Relaxed structures from a DFT study of a free-standing (111) film of 5 cation layers cut from polar orthorhombic (Pca21) HfO2; polar axis c, 1×2 cell, with 1 × (OH⁻ added on the positive face and H⁺ added on the negative face) per 90 Å² cell

They can include metastable forms, forms that only their symmetry keeps from distorting, and reference structures, such as a clean host or a free molecule. Many lattices were held, and may come from another functional. Learned potentials proposed many of the starting structures, and made any amorphous part.

A film (2 H, 40 Hf and 81 O atoms), relaxed in r2SCAN+rVV10:
123
Lattice="7.1084 0 0 7.0753 12.638 0 0 0 29.9" pbc="T T F"
H 9.182 11.521 6.983
O 9.151 10.823 7.645
O 0.741 0.327 8.127
O 4.55 6.335 8.127
O 12.177 12.011 8.139
O 8.636 5.685 8.21
O 3.573 2.611 8.335
O 7.116 8.783 8.319
O 6.82 2.657 8.814
Hf 7.101 11.188 8.808
O 10.418 8.778 8.925
Hf 3.45 4.874 8.951
Hf 5.196 1.281 9.066
Hf 1.796 1.71 9.068
Hf 8.671 7.645 9.116
Hf 5.331 7.958 9.072
Hf 10.654 10.899 9.156
Hf 7.192 4.604 9.361
O 3.312 0.303 9.667
O 6.867 6.611 9.799
O 12.546 10.022 9.796
O 8.971 3.699 9.927
O 5.125 4.479 10.007
O 8.57 10.875 10.102
O 6.349 0.041 10.27
O 9.916 6.337 10.299
O 4.635 2.011 10.964
O 8.174 8.349 11.006
O 1.539 1.415 11.071
O 5.079 7.752 11.086
O 10.719 10.91 11.326
O 7.191 4.591 11.431
Hf 3.442 0.443 11.833
Hf 6.971 6.804 11.929
Hf 5.302 3.67 11.977
Hf 12.289 9.68 12.028
Hf 8.857 10.019 11.984
Hf 8.773 3.316 12.111
Hf 7.098 0.224 12.157
O 3.34 4.447 12.156
Hf 10.647 6.569 12.192
O 6.861 10.772 12.193
O 6.889 2.277 12.668
O 10.429 8.612 12.659
O 5.399 5.731 12.794
O 8.958 12.056 12.793
O 5.108 0.135 12.9
O 8.665 6.466 12.934
O 2.873 1.986 13.16
O 6.362 8.335 13.184
O 11.665 10.357 13.943
O 5.1 3.427 14.044
O 8.165 4.021 13.977
O 8.632 9.742 14.045
O 7.168 0.266 14.349
O 10.716 6.593 14.369
Hf 6.961 2.45 14.827
Hf 10.504 8.786 14.817
Hf 8.867 5.69 14.949
Hf 12.392 12.003 14.915
Hf 5.186 5.327 15.021
Hf 8.719 11.654 15.005
O 3.334 0.127 15.073
Hf 3.543 2.237 15.11
O 6.876 6.446 15.051
Hf 7.075 8.561 15.113
O 3.312 4.279 15.619
O 6.84 10.595 15.598
O 5.384 1.411 15.72
O 8.925 7.738 15.738
O 1.561 2.11 15.827
O 5.089 8.445 15.849
O 6.396 4.014 16.134
O 9.919 10.329 16.131
O 4.594 5.997 16.92
O 8.117 12.315 16.905
O 8.655 5.441 17.013
O 12.189 11.747 16.988
O 3.609 2.284 17.29
O 7.127 8.593 17.295
Hf 6.923 10.774 17.735
Hf 1.761 1.344 17.848
Hf 3.39 4.447 17.766
Hf 5.283 7.665 17.866
Hf 5.163 1.021 17.996
O 6.869 2.118 17.964
Hf 8.701 7.361 18.005
O 10.413 8.449 18.005
Hf 10.618 10.601 18.05
Hf 7.089 4.242 18.066
O 10.372 12.607 18.542
O 6.836 6.269 18.564
O 8.921 3.402 18.669
O 12.457 9.735 18.674
O 5.105 4.079 18.795
O 8.627 10.394 18.773
O 9.962 6.025 19.084
O 13.472 12.295 19.087
O 1.468 1.105 19.86
O 4.586 1.693 19.859
O 5.08 7.469 19.93
O 8.081 8.012 19.879
O 10.678 10.627 20.227
O 7.145 4.307 20.268
Hf 8.809 9.774 20.73
Hf 5.249 3.444 20.762
Hf 6.922 6.4 20.776
Hf 12.166 9.3 20.787
Hf 3.37 0.199 20.868
Hf 8.681 2.864 20.859
O 3.247 4.103 20.93
Hf 10.465 6.265 21.01
O 6.794 10.333 21.024
Hf 14 12.589 21.008
O 6.785 2.087 21.508
O 10.321 8.445 21.5
O 8.748 11.738 21.542
O 5.223 5.428 21.558
O 12.173 12.335 21.736
O 8.62 6.103 21.755
O 2.744 1.711 21.984
O 6.178 7.954 22.109
H 6.633 8.199 22.917

A film (2 H, 40 Hf and 81 O atoms), relaxed in r2SCAN+rVV10:
123
Lattice="7.1084 0 0 7.0753 12.638 0 0 0 29.9" pbc="T T F"
H 9.173 11.533 6.986
O 9.148 10.824 7.636
O 0.742 0.324 8.12
O 4.546 6.334 8.122
O 12.174 12.012 8.132
O 8.632 5.684 8.208
O 3.569 2.608 8.328
O 7.113 8.781 8.312
O 6.817 2.654 8.805
Hf 7.098 11.187 8.802
Hf 3.447 4.874 8.947
O 10.413 8.777 8.92
Hf 5.191 1.28 9.061
Hf 1.793 1.708 9.063
Hf 8.667 7.644 9.112
Hf 5.328 7.957 9.067
Hf 10.65 10.898 9.149
Hf 7.188 4.602 9.356
O 3.308 0.302 9.664
O 6.862 6.61 9.795
O 12.542 10.021 9.789
O 8.967 3.697 9.923
O 5.121 4.476 10.001
O 8.566 10.873 10.096
O 6.348 0.041 10.264
O 9.913 6.336 10.296
O 4.632 2.009 10.96
O 8.17 8.348 11.001
O 1.536 1.414 11.068
O 5.075 7.751 11.081
O 10.715 10.908 11.32
O 7.187 4.589 11.426
Hf 3.438 0.442 11.829
Hf 6.967 6.802 11.925
Hf 5.299 3.669 11.972
Hf 12.285 9.679 12.024
Hf 8.853 10.018 11.979
Hf 8.769 3.315 12.107
Hf 7.095 0.223 12.153
O 3.337 4.446 12.152
Hf 10.643 6.568 12.189
O 6.858 10.771 12.187
O 6.886 2.276 12.665
O 10.425 8.611 12.655
O 5.395 5.73 12.79
O 8.954 12.055 12.789
O 5.105 0.133 12.896
O 8.66 6.464 12.931
O 2.87 1.985 13.156
O 6.358 8.334 13.179
O 11.661 10.356 13.939
O 5.097 3.426 14.04
O 8.161 4.02 13.974
O 8.628 9.741 14.041
O 7.164 0.265 14.345
O 10.712 6.592 14.367
Hf 6.957 2.449 14.823
Hf 10.5 8.785 14.814
Hf 8.863 5.689 14.946
Hf 12.389 12.002 14.911
Hf 5.182 5.326 15.018
O 6.872 6.445 15.048
Hf 8.715 11.653 15.001
O 3.331 0.126 15.069
Hf 3.539 2.235 15.106
Hf 7.071 8.56 15.11
O 3.308 4.277 15.616
O 6.836 10.594 15.594
O 5.38 1.41 15.717
O 8.921 7.738 15.735
O 1.557 2.109 15.824
O 5.085 8.444 15.846
O 6.393 4.013 16.131
O 9.915 10.328 16.128
O 4.591 5.996 16.917
O 8.114 12.314 16.901
O 8.651 5.44 17.01
O 12.186 11.746 16.985
O 3.606 2.283 17.287
O 7.123 8.592 17.292
Hf 6.919 10.773 17.732
Hf 1.757 1.343 17.845
Hf 3.386 4.446 17.763
Hf 5.28 7.663 17.863
Hf 5.16 1.019 17.994
O 6.866 2.116 17.963
Hf 8.697 7.36 18.002
O 10.409 8.447 18.003
Hf 10.614 10.6 18.047
Hf 7.085 4.24 18.063
O 10.369 12.606 18.539
O 6.833 6.268 18.559
O 8.918 3.4 18.666
O 12.453 9.734 18.671
O 5.101 4.079 18.792
O 8.623 10.393 18.77
O 9.958 6.024 19.081
O 13.468 12.294 19.084
O 1.465 1.102 19.858
O 4.581 1.692 19.856
O 5.078 7.467 19.926
O 8.077 8.012 19.876
O 10.676 10.626 20.226
O 7.143 4.307 20.265
Hf 8.806 9.773 20.727
Hf 5.246 3.443 20.759
Hf 6.919 6.399 20.773
Hf 12.163 9.298 20.783
Hf 3.367 0.197 20.866
Hf 8.678 2.862 20.856
O 3.244 4.102 20.927
Hf 10.461 6.263 21.007
O 6.79 10.333 21.021
Hf 13.997 12.587 21.005
O 6.782 2.086 21.502
O 10.318 8.443 21.492
O 8.745 11.736 21.541
O 5.221 5.427 21.556
O 12.171 12.335 21.735
O 8.617 6.103 21.753
O 2.74 1.71 21.981
O 6.174 7.953 22.105
H 6.628 8.198 22.914

A film (2 H, 40 Hf and 81 O atoms), relaxed in r2SCAN+rVV10:
123
Lattice="7.1084 0 0 7.0753 12.638 0 0 0 30" pbc="T T F"
H 9.436 11.59 6.982
O 9.712 10.792 7.443
O 0.908 0.184 8.202
O 4.559 6.306 8.217
O 8.639 5.663 8.309
O 12.254 12.123 8.252
O 3.562 2.578 8.427
O 7.098 8.742 8.405
O 6.861 2.594 8.882
O 10.416 8.737 9.035
Hf 6.979 11.265 9.001
Hf 3.442 4.876 9.051
Hf 5.15 1.347 9.177
Hf 1.801 1.663 9.162
Hf 8.657 7.65 9.202
Hf 5.319 7.935 9.152
Hf 10.65 10.893 9.187
Hf 7.203 4.576 9.451
O 3.333 0.285 9.793
O 6.864 6.579 9.898
O 12.512 10.026 9.869
O 8.976 3.676 10.024
O 5.14 4.413 10.07
O 8.625 10.799 10.078
O 6.394 0.077 10.374
O 9.928 6.319 10.394
O 4.629 2.005 11.094
O 8.175 8.332 11.099
O 1.549 1.402 11.177
O 5.087 7.753 11.176
O 7.195 4.576 11.524
O 10.719 10.912 11.461
Hf 3.447 0.422 11.944
Hf 6.974 6.798 12.018
Hf 8.87 10.017 12.041
Hf 5.311 3.671 12.08
Hf 12.283 9.676 12.12
Hf 8.784 3.307 12.205
O 3.349 4.44 12.248
O 6.874 10.768 12.208
Hf 7.112 0.234 12.283
Hf 10.648 6.567 12.284
O 6.895 2.277 12.773
O 10.431 8.605 12.751
O 5.4 5.727 12.882
O 8.947 12.047 12.887
O 5.123 0.124 13.005
O 8.669 6.455 13.027
O 2.867 1.976 13.27
O 6.365 8.334 13.275
O 11.689 10.344 14.044
O 5.104 3.424 14.144
O 8.17 4.017 14.075
O 8.636 9.739 14.12
O 7.175 0.258 14.456
O 10.72 6.587 14.463
Hf 6.967 2.451 14.932
Hf 10.508 8.779 14.907
Hf 8.871 5.685 15.042
Hf 12.396 11.996 15.018
Hf 5.188 5.325 15.119
O 6.88 6.44 15.143
Hf 8.726 11.638 15.101
O 3.339 0.117 15.165
Hf 3.546 2.231 15.209
Hf 7.078 8.556 15.201
O 3.316 4.273 15.716
O 6.85 10.587 15.696
O 5.388 1.406 15.819
O 8.928 7.736 15.829
O 1.566 2.106 15.93
O 5.092 8.435 15.943
O 6.4 4.011 16.233
O 9.926 10.319 16.224
O 4.599 5.991 17.017
O 8.127 12.305 17.003
O 8.659 5.437 17.109
O 12.194 11.74 17.087
O 3.614 2.277 17.39
O 7.131 8.586 17.39
Hf 6.93 10.766 17.833
Hf 1.766 1.336 17.946
Hf 3.394 4.441 17.863
Hf 5.289 7.66 17.961
Hf 5.169 1.015 18.095
O 6.874 2.112 18.062
Hf 8.704 7.356 18.1
O 10.417 8.442 18.102
Hf 10.623 10.593 18.147
Hf 7.094 4.237 18.165
O 10.379 12.6 18.64
O 6.841 6.263 18.661
O 8.927 3.396 18.767
O 12.462 9.729 18.771
O 5.109 4.074 18.894
O 8.634 10.385 18.87
O 9.966 6.019 19.181
O 13.48 12.289 19.183
O 1.474 1.098 19.958
O 4.592 1.687 19.957
O 5.086 7.463 20.027
O 8.087 8.006 19.976
O 10.684 10.62 20.324
O 7.151 4.302 20.367
Hf 8.815 9.766 20.827
Hf 5.255 3.439 20.86
Hf 6.928 6.395 20.874
Hf 12.172 9.293 20.884
Hf 3.376 0.192 20.965
Hf 8.687 2.857 20.957
O 3.253 4.097 21.03
Hf 10.47 6.259 21.106
O 6.8 10.327 21.118
Hf 14.007 12.583 21.105
O 6.791 2.081 21.603
O 10.327 8.439 21.597
O 8.754 11.731 21.638
O 5.229 5.423 21.655
O 12.179 12.327 21.832
O 8.626 6.098 21.853
O 2.75 1.704 22.081
O 6.184 7.949 22.207
H 6.636 8.192 23.018
